Relaxed surfaces of La2Li2Pt3PdO8 (Pmm2)

Miller indices refer to the conventional cell with roughly a = 5.9 Å, b = 5.6 Å, c = 5.9 Å. A slab's termination, or an adsorbate's site, needn't be the most stable one. Unless it was free, the lattice is the bulk crystal's, which may come from another functional.

A (001) slab (8 La, 8 Li, 32 O, 4 Pd and 12 Pt atoms), relaxed in r2SCAN with the first 26 atoms held:
64
Lattice="8.2124 0 0 0.3898 8.2032 0 0 0 27.4951" pbc="T T F"
Pd 4.106 0 12.244
Pd 0.195 4.102 12.244
O 6.188 0.01 12.296
O 8.299 2.023 12.296
O 4.215 2.079 12.296
O 2.276 4.111 12.296
O 6.326 4.092 12.296
O 4.387 6.125 12.296
O 0.303 6.18 12.296
O 2.415 8.193 12.296
La 2.151 2.051 13.741
La 6.452 6.152 13.741
Li 7.24 1.02 13.754
Li 5.274 3.082 13.754
Li 3.329 5.121 13.754
Li 1.362 7.183 13.754
O 6.169 0.015 15.219
O 8.294 2.042 15.219
O 4.219 2.06 15.219
O 2.258 4.117 15.219
O 6.345 4.087 15.219
O 4.383 6.143 15.219
O 0.308 6.161 15.219
O 2.433 8.188 15.219
Pt 4.106 0 15.261
Pt 0.195 4.102 15.261
La 6.452 6.152 8.142
Li 0.365 0.346 8.664
Li 3.936 3.755 8.664
O 6.32 4.127 9.235
O 4.422 6.117 9.235
O 8.482 6.188 9.235
O 6.583 8.178 9.235
Pt 4.08 0.028 9.295
Pt 0.221 4.074 9.295
O 2.079 0.015 9.356
O 4.187 2.026 9.355
O 0.114 2.075 9.355
O 2.222 4.086 9.356
La 6.257 2.051 10.722
La 2.345 6.152 10.722
Pt 1.147 1.094 10.83
Pt 3.154 3.008 10.83
Pt 5.386 5.136 10.809
Pt 7.517 7.169 10.809
Pt 1.091 1.041 16.711
Pt 3.21 3.061 16.711
Pt 5.449 5.196 16.691
Pt 7.454 7.109 16.691
La 6.257 2.051 16.831
La 2.345 6.152 16.831
O 6.352 4.115 18.149
O 4.412 6.15 18.149
O 8.491 6.155 18.149
O 6.552 8.19 18.149
Pd 8.361 4.15 18.217
Pd 4.542 8.155 18.217
O 2.016 0.035 18.286
O 0.131 2.012 18.286
O 4.17 2.089 18.286
O 2.285 4.067 18.286
Li 4.607 4.395 18.822
Li 8.296 7.91 18.822
La 2.151 2.051 19.371

A (001) slab (4 La, 4 Li, 16 O, 2 Pd and 6 Pt atoms), relaxed in r2SCAN with the first 16 atoms held:
32
Lattice="5.6676 0 0 0 5.9433 0 0 0 26.0176" pbc="T T F"
O 1.404 1.459 10.819
O 4.263 1.459 10.819
Pd 2.834 2.972 10.767
O 1.404 4.485 10.819
O 4.263 4.485 10.819
Li 1.409 0 12.276
Li 4.258 0 12.276
La 0 2.972 12.264
O 1.421 1.468 13.741
O 4.246 1.468 13.741
O 1.421 4.475 13.741
O 4.246 4.475 13.741
Pt 2.834 2.972 13.784
Pt 0 1.513 15.244
Pt 0 4.43 15.244
La 2.834 0 15.259
Pt 2.834 2.972 7.937
O 1.452 1.574 7.988
O 4.216 1.574 7.988
O 1.452 4.37 7.988
O 4.216 4.37 7.988
La 2.834 0 9.171
Pt 0 1.588 9.307
Pt 0 4.355 9.307
O 1.356 1.424 16.81
O 4.312 1.424 16.81
Pd 2.834 2.972 16.772
O 1.356 4.52 16.81
O 4.312 4.52 16.81
Li 1.379 0 17.962
Li 4.288 0 17.962
La 0 2.972 17.965

A (100) slab (8 La, 8 Li, 32 O, 4 Pd and 12 Pt atoms), relaxed in r2SCAN:
64
Lattice="5.9212 0 0 0 11.3352 0 0 0 27.5266" pbc="T T F"
La 2.976 8.501 8.199
Li 0.006 1.457 8.263
Li 0.006 4.21 8.263
O 4.453 1.365 9.25
O 4.453 4.303 9.25
Pt 2.963 0.026 9.312
O 1.477 1.389 9.268
O 1.477 4.278 9.268
Pt 2.963 5.642 9.312
O 1.509 7.112 9.336
O 4.401 7.104 9.328
O 1.509 9.891 9.336
O 4.401 9.899 9.328
Pt 1.527 2.834 10.709
Pd 4.373 2.834 10.685
La 5.907 5.694 10.78
La 5.907 11.308 10.78
Pt 1.515 8.501 10.875
Pd 4.408 8.501 10.887
O 1.466 1.415 12.227
O 4.45 1.409 12.224
O 1.466 4.253 12.227
O 4.45 4.259 12.224
Pt 2.965 5.671 12.243
Pt 2.965 11.331 12.243
O 1.46 7.088 12.36
O 4.468 7.067 12.374
O 1.46 9.915 12.36
O 4.468 9.936 12.374
Li 5.919 1.405 13.697
La 2.978 2.834 13.677
Li 5.919 4.262 13.697
Li 5.919 7.073 13.829
La 2.978 8.501 13.85
Li 5.919 9.93 13.829
O 1.46 1.42 15.167
O 4.468 1.399 15.153
O 1.46 4.248 15.167
O 4.468 4.268 15.153
Pt 2.965 0.004 15.284
Pt 2.965 5.664 15.284
O 1.466 7.083 15.3
O 4.45 7.076 15.303
O 1.466 9.92 15.3
O 4.45 9.926 15.303
Pd 4.408 2.834 16.639
La 5.907 0.027 16.746
Pt 1.515 2.834 16.652
La 5.907 5.641 16.746
Pt 1.527 8.501 16.818
Pd 4.373 8.501 16.841
O 1.509 1.445 18.19
O 4.401 1.436 18.199
O 1.509 4.223 18.19
O 4.401 4.231 18.199
Pt 2.963 5.694 18.214
Pt 2.963 11.309 18.214
O 4.453 7.032 18.277
O 1.477 7.057 18.259
O 1.477 9.946 18.259
O 4.453 9.97 18.277
La 2.976 2.834 19.328
Li 0.006 7.125 19.264
Li 0.006 9.878 19.264

A (211) slab (10 La, 10 Li, 40 O, 5 Pd and 15 Pt atoms), relaxed in r2SCAN with the first 24 atoms held:
80
Lattice="8.1965 0 0 -0.3587 10.1181 0 0 0 27.7128" pbc="T T F"
Pd 5.144 4.426 12.039
Li 2.942 9.473 12.048
O 2.251 1.031 12.634
O 6.316 1.053 12.63
O 2.039 6.132 12.658
O 6.17 6.122 12.678
Pt 7.324 2.738 13.264
Li 0.972 7.808 13.257
La 4.266 1.932 13.849
Pt 2.141 4.434 13.835
O -0.084 9.477 13.847
O 3.992 9.509 13.836
O 0.073 4.471 13.864
O 4.193 4.45 13.891
La 4.112 6.972 13.863
Pt 6.06 9.526 13.879
Pd 1.225 1.113 14.444
Li 7.22 6.16 14.452
O 6.17 7.835 15.039
O 2.039 7.857 15.035
O 2.251 2.808 15.083
O 6.316 2.819 15.063
Li 5.25 4.494 15.662
Pt 3.046 9.543 15.669
O 6.257 7.73 7.966
O 1.964 2.856 8.242
Pt 7.523 9.149 8.273
Li 1.339 4.74 8.514
O 0.253 0.781 8.981
Pt 2.248 0.987 9.078
O 4.324 1.09 9.091
La 4.061 3.44 9.062
O 0.009 5.957 9.068
O 4.094 6.142 9.097
Pt 6.175 6.14 9.146
La 4.18 8.757 9.082
Li 0.291 2.586 9.305
Pd 1.077 7.659 9.505
O 6.114 4.394 10.224
O 2.035 9.364 10.155
O 2.135 4.424 10.331
O 5.743 9.529 10.563
Li 5.33 1.141 10.839
Pt 3.08 6.121 10.878
La 0.16 0.045 11.346
La -0.034 5.303 11.424
O 0.131 2.688 11.452
O 4.201 2.727 11.451
Pt 2.167 2.754 11.549
O 3.951 7.847 11.467
Pt 5.998 7.806 11.58
O -0.186 7.756 11.741
O 0.199 6.215 15.922
Pt 6.389 1.08 16.144
O 0.21 1.129 16.245
Pt 2.187 6.185 16.186
O 4.341 1.127 16.251
La 0.172 3.76 16.305
O 4.231 6.107 16.294
La 0.021 8.643 16.296
Pd 5.119 7.862 16.83
Li 3.204 2.768 16.942
O 2.319 4.517 17.348
O 6.072 9.553 17.358
O 6.234 4.604 17.527
O 2.068 9.614 17.469
Pt 7.174 6.288 18.254
Li 0.111 1.22 18.361
O 4.288 2.82 18.592
Pt 6.359 2.844 18.589
O 0.162 3.024 18.593
Pt 2.083 7.863 18.577
O 4.133 7.921 18.623
La 4.521 0.441 18.653
La 4.193 5.338 18.688
O 0.032 7.984 18.68
Pd 0.991 4.776 19.137
Li 6.847 9.177 19.195
O 6.619 0.98 19.453
O 2.148 6.258 19.717
